Relaxed structures from a DFT study of interstitial N at the Σ3 (112)[1-10] symmetric tilt grain boundary in CsCl-type IrAl

They can include metastable forms and reference structures, such as a clean host or a free molecule. Learned potentials proposed many of the starting structures, and made any amorphous part.

A periodic cell (Al80Ir80N), relaxed in r2SCAN with the first 24 atoms held:
161
Lattice="8.4672 5.1851 0 -8.4672 5.1851 0 0 0 24.7844" pbc="T T T"
Ir -2.117 1.778 0
Ir 2.117 1.778 0
Al -6.35 4.373 0
Al -2.117 4.373 0
Al 2.117 4.373 0
Al 6.35 4.373 0
Ir -2.117 6.963 0
Ir 2.117 6.963 0
Al 0 0.901 1.334
Al -4.234 6.087 1.334
Al 0 6.087 1.334
Al 4.234 6.087 1.334
Ir -4.233 3.48 1.367
Ir 0 3.48 1.367
Ir 4.233 3.48 1.367
Ir 0 8.665 1.367
Al 0 0.901 23.45
Ir -4.233 3.48 23.418
Ir 0 3.48 23.418
Ir 4.233 3.48 23.418
Al -4.234 6.087 23.45
Al 0 6.087 23.45
Al 4.234 6.087 23.45
Ir 0 8.665 23.418
Al -2.116 2.601 2.492
Al 2.117 2.602 2.49
Ir -6.351 5.202 2.519
Ir -2.117 5.202 2.52
Ir 2.116 5.202 2.519
Ir 6.35 5.202 2.52
Al -2.117 7.787 2.491
Al 2.117 7.786 2.49
Al -4.233 4.332 3.738
Al -0.001 4.332 3.742
Al 4.233 4.334 3.741
Al -0.001 9.517 3.741
Ir -0.001 1.735 3.772
Ir -4.233 6.921 3.772
Ir 0 6.92 3.772
Ir 4.233 6.922 3.772
Ir -2.116 3.461 4.972
Ir 2.116 3.464 4.966
Al -2.115 6.05 4.959
Al -6.351 6.051 4.956
Al 2.118 6.051 4.961
Al 6.35 6.052 4.962
Ir -2.116 8.646 4.97
Ir 2.116 8.646 4.97
Al -4.233 2.591 6.192
Al 0 2.593 6.187
Al 4.235 2.597 6.187
Ir -4.233 5.181 6.18
Ir 0.002 5.183 6.189
Ir 4.234 5.189 6.184
Ir 8.466 5.184 6.187
Al 0.002 7.775 6.188
Ir -2.114 1.726 7.41
Ir 2.117 1.729 7.389
Al -6.35 4.316 7.41
Al -2.117 4.319 7.423
Al 2.12 4.322 7.416
Al 6.351 4.322 7.417
Ir -2.114 6.905 7.4
Ir 2.117 6.909 7.409
Al 0.003 0.849 8.634
Ir -4.233 3.449 8.611
Ir 0.002 3.444 8.603
Ir 4.24 3.473 8.591
Al -4.228 6.037 8.599
Al -0.002 6.03 8.64
Al 4.236 6.042 8.64
Ir -0.005 8.624 8.6
Ir -6.345 5.167 9.817
Al -2.114 2.585 9.9
Al 2.105 2.59 9.872
Ir -2.125 5.164 9.868
Ir 2.118 5.164 9.861
Ir 6.36 5.173 9.859
Al -2.111 7.777 9.886
Al 2.116 7.77 9.897
Ir -4.233 6.936 10.893
Ir 0.012 1.698 11.016
Ir -0.011 6.876 11.009
Ir 4.234 6.878 11.021
Al 0.001 9.463 11.047
Al -4.224 4.226 11.076
Al 0.013 4.28 11.052
Al 4.25 4.268 11.052
Ir -2.003 3.371 12.392
Ir 2.122 3.383 12.393
N -4.598 5.588 12.393
Al -6.469 5.912 12.394
Al 2.122 5.944 12.394
Al -2.042 5.988 12.394
Al 6.347 5.989 12.394
Ir 1.961 8.451 12.394
Ir -2.06 8.604 12.393
Al -4.224 4.225 13.711
Al 0.013 4.279 13.735
Al 4.251 4.27 13.736
Al 0 9.462 13.74
Ir 0.013 1.697 13.77
Ir -0.01 6.875 13.776
Ir 4.234 6.878 13.766
Ir -4.231 6.938 13.892
Al -2.114 2.585 14.886
Al 2.106 2.589 14.913
Ir -2.125 5.165 14.918
Ir 2.118 5.163 14.926
Ir 6.359 5.173 14.927
Al -2.109 7.777 14.901
Al 2.117 7.77 14.891
Ir -6.345 5.167 14.969
Al -0.001 6.03 16.146
Al 4.237 6.042 16.147
Al 0.004 0.849 16.152
Ir -4.233 3.449 16.175
Ir 0.001 3.444 16.183
Ir 4.24 3.473 16.195
Al -4.228 6.038 16.186
Ir -0.005 8.624 16.187
Ir -2.114 1.726 17.377
Ir 2.118 1.729 17.396
Al -6.35 4.316 17.376
Al -2.117 4.319 17.363
Al 2.12 4.321 17.37
Al 6.352 4.322 17.369
Ir -2.114 6.905 17.386
Ir 2.118 6.909 17.377
Al -4.232 2.591 18.593
Al 0 2.593 18.598
Al 4.236 2.597 18.598
Ir -4.232 5.181 18.605
Ir 0.002 5.183 18.596
Ir 4.234 5.188 18.602
Al 0.002 7.775 18.598
Ir -0.001 10.369 18.599
Ir -2.116 3.461 19.814
Ir 2.117 3.463 19.819
Al -2.115 6.049 19.826
Al -6.35 6.051 19.828
Al 2.118 6.051 19.824
Al 6.35 6.051 19.823
Ir -2.116 8.646 19.816
Ir 2.117 8.645 19.815
Ir -0.001 1.735 21.013
Al -4.233 4.331 21.046
Al 0 4.331 21.043
Al 4.234 4.333 21.044
Ir -4.233 6.92 21.013
Ir 0.001 6.92 21.012
Ir 4.234 6.922 21.012
Al 0 9.516 21.044
Al -2.116 2.601 22.294
Al 2.117 2.601 22.294
Ir -6.35 5.202 22.265
Ir -2.116 5.202 22.265
Ir 2.117 5.202 22.265
Ir 6.351 5.201 22.265
Al -2.117 7.786 22.294
Al 2.117 7.786 22.294

A periodic cell (Al80Ir80N), relaxed in r2SCAN with the first 24 atoms held:
161
Lattice="8.4672 5.1851 0 -8.4672 5.1851 0 0 0 24.7844" pbc="T T T"
Ir -2.117 1.778 0
Ir 2.117 1.778 0
Al -6.35 4.373 0
Al -2.117 4.373 0
Al 2.117 4.373 0
Al 6.35 4.373 0
Ir -2.117 6.963 0
Ir 2.117 6.963 0
Al 0 0.901 1.334
Al -4.234 6.087 1.334
Al 0 6.087 1.334
Al 4.234 6.087 1.334
Ir -4.233 3.48 1.367
Ir 0 3.48 1.367
Ir 4.233 3.48 1.367
Ir 0 8.665 1.367
Al 0 0.901 23.45
Ir -4.233 3.48 23.418
Ir 0 3.48 23.418
Ir 4.233 3.48 23.418
Al -4.234 6.087 23.45
Al 0 6.087 23.45
Al 4.234 6.087 23.45
Ir 0 8.665 23.418
Al -2.117 2.602 2.492
Al 2.116 2.602 2.494
Ir -6.351 5.204 2.52
Ir -2.117 5.202 2.522
Ir 2.116 5.202 2.522
Ir 6.35 5.201 2.522
Al -2.117 7.786 2.491
Al 2.117 7.787 2.491
Al -4.234 4.333 3.742
Al 0 4.331 3.744
Al 4.232 4.332 3.743
Al 0 9.517 3.743
Ir 0 1.736 3.777
Ir -4.234 6.921 3.775
Ir 0 6.918 3.776
Ir 4.233 6.921 3.773
Ir -2.117 3.462 4.974
Ir 2.116 3.461 4.978
Al -2.116 6.049 4.963
Al 2.116 6.05 4.963
Al -6.351 6.052 4.964
Al 6.35 6.05 4.962
Ir -2.115 8.645 4.971
Ir 2.116 8.648 4.969
Al 0 2.593 6.198
Al 4.234 2.592 6.191
Ir -8.465 5.185 6.192
Ir -4.236 5.186 6.189
Ir 0.001 5.178 6.199
Ir 4.233 5.185 6.188
Al 0.001 7.776 6.19
Al 4.233 7.777 6.187
Ir -2.115 1.723 7.405
Ir 2.115 1.729 7.416
Al -6.354 4.322 7.417
Al -2.117 4.316 7.423
Al 2.115 4.321 7.437
Al 6.352 4.316 7.411
Ir -2.114 6.905 7.405
Ir 2.116 6.908 7.402
Al 0.007 0.856 8.648
Ir -4.246 3.445 8.595
Ir -0.003 3.436 8.639
Ir 4.242 3.449 8.6
Al -4.236 6.041 8.635
Al 0.013 6.036 8.64
Al 4.228 6.034 8.635
Ir 0.006 8.628 8.607
Ir 6.372 5.16 9.831
Al -2.168 2.597 9.886
Al 2.13 2.577 9.91
Ir 2.129 5.145 9.892
Ir -6.352 5.177 9.861
Ir -2.131 5.167 9.854
Al -2.094 7.766 9.886
Al 2.106 7.761 9.889
Ir -0.142 1.728 11.046
Al -4.294 4.312 11.043
Al 4.341 4.321 11.024
Al -0.073 4.381 11.001
Ir -4.18 6.898 11.005
Ir 0.009 6.887 11.026
Ir 4.209 6.894 11.006
Al 0.005 9.504 11.056
N 0.481 3.262 12.394
Ir -2.437 3.42 12.392
Ir 2.556 3.369 12.392
Al -6.299 5.985 12.393
Al -2.146 5.99 12.393
Al 2.16 6.005 12.393
Al 6.29 5.988 12.393
Ir -2.012 8.588 12.394
Ir 2.053 8.612 12.393
Ir -0.139 1.727 13.739
Al -4.293 4.312 13.743
Al 0.006 9.503 13.73
Al 4.341 4.321 13.761
Al -0.072 4.382 13.786
Ir -4.179 6.898 13.78
Ir 0.012 6.886 13.76
Ir 4.211 6.894 13.78
Al -2.166 2.597 14.899
Al 2.131 2.578 14.875
Ir 2.131 5.146 14.894
Ir -6.351 5.177 14.924
Ir -2.131 5.167 14.93
Al -2.093 7.766 14.9
Al 2.108 7.762 14.896
Ir 6.373 5.16 14.954
Al 0.008 0.856 16.138
Ir -0.002 3.436 16.147
Al 0.014 6.036 16.146
Ir -4.245 3.446 16.19
Ir 4.243 3.449 16.185
Al -4.235 6.042 16.15
Al 4.229 6.035 16.151
Ir 0.006 8.628 16.179
Al 2.116 4.321 17.348
Ir -2.114 1.723 17.379
Ir 2.116 1.728 17.369
Al -6.353 4.322 17.369
Al -2.116 4.316 17.362
Al 6.353 4.315 17.375
Ir -2.113 6.905 17.38
Ir 2.117 6.908 17.384
Al -4.233 2.592 18.598
Al 0 2.593 18.587
Al 4.235 2.593 18.594
Ir -8.464 5.185 18.593
Ir -4.235 5.186 18.596
Ir 0.002 5.178 18.586
Ir 4.234 5.185 18.597
Al 0.002 7.776 18.595
Ir -2.117 3.462 19.811
Ir 2.117 3.461 19.807
Al -2.115 6.049 19.821
Al 2.117 6.05 19.822
Al -6.35 6.052 19.821
Al 6.351 6.05 19.823
Ir -2.114 8.646 19.814
Ir 2.117 8.648 19.816
Ir 0 1.736 21.008
Al -4.234 4.332 21.043
Al 0 4.33 21.04
Al 4.233 4.332 21.042
Ir -4.233 6.921 21.01
Ir 0 6.918 21.008
Ir 4.234 6.921 21.012
Al 0.001 9.517 21.042
Al -2.116 2.601 22.293
Al 2.116 2.602 22.291
Ir -6.35 5.203 22.264
Ir -2.116 5.202 22.262
Ir 2.117 5.202 22.262
Ir 6.351 5.202 22.263
Al -2.116 7.786 22.293
Al 2.117 7.787 22.293

A periodic cell (Al80Ir80N), relaxed in r2SCAN with the first 24 atoms held:
161
Lattice="8.4672 5.1851 0 -8.4672 5.1851 0 0 0 24.7844" pbc="T T T"
Ir -2.117 1.778 0
Ir 2.117 1.778 0
Al -6.35 4.373 0
Al -2.117 4.373 0
Al 2.117 4.373 0
Al 6.35 4.373 0
Ir -2.117 6.963 0
Ir 2.117 6.963 0
Al 0 0.901 1.334
Al -4.234 6.087 1.334
Al 0 6.087 1.334
Al 4.234 6.087 1.334
Ir -4.233 3.48 1.367
Ir 0 3.48 1.367
Ir 4.233 3.48 1.367
Ir 0 8.665 1.367
Al 0 0.901 23.45
Ir -4.233 3.48 23.418
Ir 0 3.48 23.418
Ir 4.233 3.48 23.418
Al -4.234 6.087 23.45
Al 0 6.087 23.45
Al 4.234 6.087 23.45
Ir 0 8.665 23.418
Al -2.12 2.606 2.489
Al 2.113 2.606 2.49
Ir -6.355 5.208 2.516
Ir -2.123 5.206 2.518
Ir 2.113 5.207 2.517
Ir 6.345 5.206 2.518
Al -2.121 7.791 2.49
Al 2.113 7.793 2.489
Al -4.243 4.342 3.739
Al -0.01 4.34 3.737
Al 4.225 4.34 3.74
Al -0.009 9.527 3.739
Ir -0.01 1.745 3.769
Ir -4.243 6.93 3.772
Ir -0.01 6.929 3.768
Ir 4.227 6.929 3.768
Ir -2.132 3.473 4.966
Ir 2.103 3.474 4.967
Al -6.363 6.066 4.961
Al -2.13 6.063 4.957
Al 2.106 6.066 4.951
Al 6.339 6.062 4.958
Ir -2.129 8.658 4.967
Ir 2.104 8.669 4.956
Ir -0.018 0.021 6.181
Al -4.248 2.612 6.184
Al -0.018 2.604 6.184
Al 4.213 2.611 6.191
Ir -4.249 5.202 6.188
Ir -0.019 5.196 6.175
Ir 4.223 5.197 6.179
Al -0.012 7.797 6.179
Ir -2.141 1.738 7.404
Ir 2.096 1.746 7.407
Al -6.366 4.34 7.41
Al -2.135 4.334 7.412
Al 2.102 4.346 7.408
Al 6.326 4.336 7.417
Ir -2.14 6.928 7.394
Ir 2.111 6.943 7.357
Al -0.022 0.871 8.638
Ir -4.247 3.47 8.609
Ir -0.022 3.467 8.595
Ir 4.207 3.458 8.614
Al -4.263 6.064 8.638
Al -0.049 6.082 8.604
Al 4.197 6.053 8.633
Ir -0.019 8.668 8.579
Ir 2.037 5.293 9.739
Ir -2.159 5.198 9.844
Al -2.15 2.569 9.889
Al 2.106 2.619 9.924
Ir -6.362 5.189 9.855
Ir 6.314 5.174 9.854
Al -2.136 7.796 9.895
Al 2.106 7.821 9.876
Ir -0.002 1.683 11.016
Al -0.207 4.218 10.968
Ir -4.22 6.899 11.027
Ir 4.193 6.886 11.027
Ir -0.04 6.99 10.976
Al -0.028 9.485 11.049
Al -4.244 4.297 11.066
Al 4.225 4.301 11.073
N 1.373 4.73 11.674
Ir -2.115 3.391 12.402
Al -6.348 5.937 12.403
Al -2.102 6.001 12.404
Al 6.363 5.992 12.399
Ir -2.12 8.606 12.416
Ir 2.102 8.6 12.398
Al 2.174 6.104 12.545
Ir 2.364 3.18 12.579
Al -4.203 4.263 13.745
Al 0.071 4.268 13.675
Al 0.002 9.456 13.738
Ir 0.017 1.687 13.778
Al 4.286 4.251 13.752
Ir -4.167 6.809 13.795
Ir 0.006 6.883 13.761
Ir 4.261 6.882 13.783
Al -2.079 2.564 14.899
Ir -6.332 5.127 14.941
Ir -2.063 5.128 14.934
Ir 6.364 5.147 14.941
Al -2.094 7.738 14.904
Al 2.123 7.736 14.916
Al 2.152 2.523 14.959
Ir 2.146 5.119 14.961
Al 0.029 6.016 16.14
Al 0.019 0.833 16.151
Ir -4.212 3.42 16.185
Ir 0.029 3.423 16.187
Ir 4.261 3.418 16.202
Al -4.195 6 16.156
Al 4.252 6.013 16.158
Ir 0.016 8.618 16.192
Ir -2.099 1.704 17.384
Ir 2.139 1.693 17.396
Al -6.333 4.296 17.375
Al -2.092 4.298 17.365
Al 2.136 4.296 17.385
Al 6.369 4.301 17.375
Ir -2.093 6.886 17.387
Ir 2.134 6.892 17.394
Al 0.016 2.577 18.596
Ir -4.215 5.164 18.601
Ir 0.016 5.169 18.602
Ir 4.25 5.169 18.607
Al -4.215 7.757 18.603
Al 0.015 7.763 18.6
Al 4.249 7.761 18.6
Ir 0.013 10.356 18.605
Ir -2.104 3.448 19.815
Ir 2.129 3.446 19.82
Al -6.338 6.034 19.833
Al -2.104 6.036 19.826
Al 2.128 6.038 19.83
Al 6.363 6.038 19.828
Ir -2.106 8.633 19.819
Ir 2.128 8.634 19.822
Ir 0.008 1.728 21.015
Al -4.225 4.322 21.045
Al 0.007 4.323 21.043
Al 4.241 4.323 21.046
Ir -4.225 6.91 21.015
Ir 0.008 6.912 21.015
Ir 4.242 6.912 21.015
Al 0.007 9.509 21.045
Al -2.113 2.596 22.294
Al 2.12 2.595 22.296
Ir -6.346 5.196 22.268
Ir -2.112 5.196 22.265
Ir 2.12 5.196 22.267
Ir 6.354 5.196 22.267
Al -2.113 7.781 22.295
Al 2.121 7.781 22.296

A periodic cell (Al80Ir80N), relaxed in r2SCAN with the first 24 atoms held:
161
Lattice="8.4672 5.1851 0 -8.4672 5.1851 0 0 0 24.7844" pbc="T T T"
Ir -2.117 1.778 0
Ir 2.117 1.778 0
Al -6.35 4.373 0
Al -2.117 4.373 0
Al 2.117 4.373 0
Al 6.35 4.373 0
Ir -2.117 6.963 0
Ir 2.117 6.963 0
Al 0 0.901 1.334
Al -4.234 6.087 1.334
Al 0 6.087 1.334
Al 4.234 6.087 1.334
Ir -4.233 3.48 1.367
Ir 0 3.48 1.367
Ir 4.233 3.48 1.367
Ir 0 8.665 1.367
Al 0 0.901 23.45
Ir -4.233 3.48 23.418
Ir 0 3.48 23.418
Ir 4.233 3.48 23.418
Al -4.234 6.087 23.45
Al 0 6.087 23.45
Al 4.234 6.087 23.45
Ir 0 8.665 23.418
Al -2.116 2.602 2.49
Al 2.116 2.601 2.492
Ir -6.351 5.201 2.521
Ir -2.117 5.202 2.519
Ir 2.116 5.201 2.52
Ir 6.349 5.201 2.518
Al -2.117 7.785 2.49
Al 2.117 7.787 2.49
Al -4.234 4.334 3.742
Al 0.001 4.331 3.741
Al 4.231 4.332 3.741
Al -0.001 9.516 3.739
Ir -0.001 1.735 3.771
Ir -4.234 6.921 3.772
Ir 0 6.92 3.77
Ir 4.233 6.922 3.77
Ir -2.116 3.463 4.967
Ir 2.115 3.46 4.972
Al -2.116 6.049 4.959
Al 2.117 6.05 4.959
Al 6.348 6.049 4.954
Al -6.35 6.052 4.963
Ir -2.118 8.643 4.966
Ir 2.116 8.647 4.969
Al -4.235 2.595 6.182
Al 0.001 2.591 6.191
Al 4.232 2.591 6.192
Ir -4.232 5.188 6.186
Ir 0.003 5.183 6.186
Ir 4.23 5.184 6.181
Al 0.001 7.774 6.185
Ir -0.002 10.366 6.179
Ir -2.123 1.725 7.385
Ir 2.114 1.724 7.407
Al -6.35 4.325 7.414
Al -2.11 4.319 7.419
Al 2.117 4.321 7.428
Al 6.341 4.31 7.404
Ir -2.11 6.902 7.402
Ir 2.121 6.913 7.399
Al -0.01 0.842 8.611
Ir 0.006 3.442 8.611
Ir 4.229 3.441 8.597
Ir -4.233 3.459 8.593
Al -4.232 6.043 8.645
Al 0.02 6.03 8.641
Al 4.229 6.043 8.632
Ir 0.003 8.627 8.595
Ir 6.321 5.16 9.801
Al -2.133 2.595 9.862
Al 2.112 2.589 9.913
Ir -6.373 5.176 9.851
Ir -2.094 5.171 9.857
Ir 2.135 5.188 9.853
Al -2.096 7.774 9.876
Al 2.121 7.777 9.887
Ir -0.162 1.597 10.98
Al -4.188 4.305 11.032
Al 4.323 4.344 11.043
Ir -4.201 6.934 11.005
Ir 0.017 6.89 11.023
Ir 4.25 6.946 11.016
Al 0 9.441 11.048
Al 0.048 4.279 11.06
N 1.17 2.022 12.392
Ir -2.033 3.433 12.392
Ir 2.428 3.621 12.393
Al -6.052 5.876 12.393
Al -2.109 5.995 12.393
Al 6.288 5.966 12.393
Al 2.153 6.053 12.394
Ir -2.033 8.561 12.393
Ir 2.165 8.602 12.393
Al 0.048 4.279 13.727
Al 4.323 4.344 13.743
Al 0 9.441 13.737
Ir -0.161 1.597 13.805
Al -4.187 4.305 13.755
Ir -4.199 6.934 13.78
Ir 0.018 6.889 13.763
Ir 4.251 6.946 13.769
Al -2.133 2.596 14.923
Al 2.114 2.589 14.873
Ir -6.373 5.175 14.935
Ir -2.093 5.172 14.928
Ir 2.137 5.188 14.933
Al -2.095 7.774 14.909
Al 2.122 7.777 14.898
Ir 6.321 5.16 14.984
Al -4.231 6.043 16.141
Al 0.021 6.03 16.145
Al -0.009 0.843 16.175
Ir 0.007 3.442 16.175
Ir 4.229 3.441 16.189
Ir -4.233 3.459 16.192
Al 4.23 6.043 16.153
Ir 0.003 8.626 16.191
Ir -2.122 1.724 17.4
Ir 2.114 1.724 17.378
Al -6.349 4.325 17.371
Al -2.11 4.319 17.367
Al 2.118 4.321 17.357
Al 6.342 4.31 17.381
Ir -2.11 6.902 17.383
Ir 2.121 6.913 17.387
Al -4.234 2.595 18.603
Al 0.001 2.591 18.595
Ir -4.231 5.187 18.599
Ir 0.003 5.182 18.599
Ir 4.231 5.184 18.604
Al -4.234 7.776 18.593
Al 0.001 7.774 18.6
Ir -0.002 10.366 18.606
Ir -2.115 3.463 19.818
Ir 2.116 3.46 19.813
Al -2.116 6.049 19.826
Al 2.117 6.049 19.826
Al 6.349 6.048 19.831
Al -6.35 6.051 19.822
Ir -2.118 8.643 19.818
Ir 2.117 8.646 19.817
Ir 0 1.735 21.013
Al -4.233 4.333 21.043
Al 0.001 4.331 21.043
Al 4.232 4.331 21.044
Ir -4.234 6.92 21.013
Ir 0 6.919 21.014
Ir 4.234 6.921 21.015
Al -0.001 9.515 21.046
Al -2.116 2.601 22.294
Al 2.116 2.601 22.293
Ir -6.35 5.201 22.264
Ir -2.116 5.202 22.266
Ir 2.117 5.201 22.265
Ir 6.35 5.201 22.266
Al -2.117 7.785 22.295
Al 2.117 7.786 22.295

A periodic cell (Al80Ir80N), relaxed in r2SCAN with the first 24 atoms held:
161
Lattice="8.4672 5.1851 0 -8.4672 5.1851 0 0 0 24.7844" pbc="T T T"
Ir -2.117 1.778 0
Ir 2.117 1.778 0
Al -6.35 4.373 0
Al -2.117 4.373 0
Al 2.117 4.373 0
Al 6.35 4.373 0
Ir -2.117 6.963 0
Ir 2.117 6.963 0
Al 0 0.901 1.334
Al -4.234 6.087 1.334
Al 0 6.087 1.334
Al 4.234 6.087 1.334
Ir -4.233 3.48 1.367
Ir 0 3.48 1.367
Ir 4.233 3.48 1.367
Ir 0 8.665 1.367
Al 0 0.901 23.45
Ir -4.233 3.48 23.418
Ir 0 3.48 23.418
Ir 4.233 3.48 23.418
Al -4.234 6.087 23.45
Al 0 6.087 23.45
Al 4.234 6.087 23.45
Ir 0 8.665 23.418
Al -2.113 2.597 2.49
Al 2.118 2.599 2.49
Ir -6.349 5.199 2.518
Ir -2.115 5.199 2.517
Ir 2.118 5.201 2.515
Ir 6.353 5.198 2.52
Al -2.115 7.785 2.492
Al 2.119 7.783 2.486
Al -4.227 4.327 3.736
Al 0.005 4.329 3.74
Al 4.237 4.328 3.741
Al 0.003 9.515 3.747
Ir 0.005 1.731 3.772
Ir -4.231 6.918 3.767
Ir 0.004 6.918 3.769
Ir 4.24 6.913 3.768
Ir -2.105 3.452 4.962
Ir 2.122 3.459 4.959
Al -6.346 6.045 4.962
Al -2.109 6.046 4.954
Al 2.124 6.041 4.956
Al 6.361 6.04 4.963
Ir -2.114 8.641 4.971
Ir 2.126 8.635 4.958
Al 0.013 2.585 6.197
Ir -4.215 5.176 6.165
Ir 0.004 5.18 6.18
Ir 4.24 5.171 6.187
Al -4.232 7.769 6.189
Al 0.008 7.774 6.185
Al 4.254 7.758 6.178
Ir 0.01 10.36 6.192
Ir -2.089 1.698 7.398
Ir 2.119 1.725 7.395
Al -6.331 4.299 7.37
Al -2.1 4.308 7.408
Al 2.116 4.301 7.417
Al 6.361 4.313 7.435
Ir -2.109 6.908 7.395
Ir 2.126 6.89 7.393
Ir -4.186 3.414 8.554
Ir 4.23 3.437 8.609
Ir 0.004 3.455 8.604
Al -4.205 6.035 8.608
Al 0.008 6.035 8.629
Al 4.244 6.027 8.633
Ir 0.021 8.63 8.604
Al 0.026 0.863 8.704
Ir -6.175 5.024 9.723
Ir -2.119 5.191 9.85
Al 2.074 2.536 9.921
Al -2.182 2.618 9.854
Ir 2.126 5.15 9.854
Ir 6.347 5.193 9.877
Al 2.133 7.715 9.889
Al -2.13 7.776 9.882
Al -0.013 4.365 11.05
Ir -4.245 6.873 11.016
Ir -0.001 6.877 11.017
Ir 4.23 6.865 11.036
Al -0.087 9.336 11.04
Ir -0.233 1.951 11.128
Al -4.202 4.257 11.072
Al 4.228 4.26 11.058
N -7.444 5.584 11.193
Ir 2.11 3.421 12.403
Al -2.133 6.013 12.401
Al 2.116 5.963 12.402
Al 6.305 6.013 12.428
Ir -2.128 8.605 12.404
Ir -2.197 3.465 12.453
Al -6.275 6.026 12.526
Ir 2.174 8.454 12.455
Al -4.267 4.302 13.749
Al -0.024 4.288 13.737
Al 4.222 4.304 13.738
Al -0.003 9.477 13.738
Ir -0.059 1.742 13.801
Ir -4.234 6.922 13.781
Ir -0.013 6.889 13.777
Ir 4.238 6.898 13.787
Al -2.136 2.607 14.92
Al 2.086 2.595 14.898
Ir -6.374 5.171 14.937
Ir -2.142 5.188 14.938
Ir 2.103 5.174 14.935
Ir 6.337 5.175 14.944
Al -2.117 7.784 14.903
Al 2.104 7.764 14.914
Al -0.014 0.867 16.16
Ir -4.251 3.458 16.192
Ir -0.01 3.469 16.203
Ir 4.219 3.456 16.184
Al -0.014 6.046 16.152
Al 4.221 6.043 16.155
Al -4.248 6.05 16.154
Ir -0.011 8.644 16.186
Ir -2.13 1.733 17.39
Ir 2.107 1.732 17.387
Al -6.362 4.327 17.38
Al -2.127 4.332 17.373
Al 2.107 4.329 17.373
Al 6.337 4.327 17.372
Ir -2.127 6.918 17.384
Ir 2.105 6.917 17.388
Ir -0.01 0.008 18.602
Al -4.243 2.599 18.603
Al -0.01 2.603 18.603
Al 4.225 2.6 18.598
Ir -4.242 5.192 18.603
Ir -0.009 5.197 18.607
Ir 4.224 5.191 18.601
Al -0.01 7.785 18.6
Ir -2.125 3.468 19.819
Ir 2.11 3.468 19.819
Al -6.357 6.057 19.828
Al -2.123 6.057 19.828
Al 2.109 6.056 19.829
Al 6.343 6.056 19.829
Ir -2.124 8.652 19.816
Ir 2.109 8.653 19.819
Ir -0.005 1.74 21.014
Al -4.239 4.336 21.046
Al -0.005 4.337 21.046
Al 4.228 4.336 21.045
Ir -4.238 6.925 21.013
Ir -0.005 6.927 21.016
Ir 4.228 6.924 21.014
Al -0.006 9.521 21.046
Al -2.119 2.604 22.296
Al 2.115 2.604 22.295
Ir -6.353 5.204 22.266
Ir -2.119 5.204 22.267
Ir 2.115 5.204 22.267
Ir 6.348 5.204 22.265
Al -2.119 7.789 22.295
Al 2.115 7.789 22.296
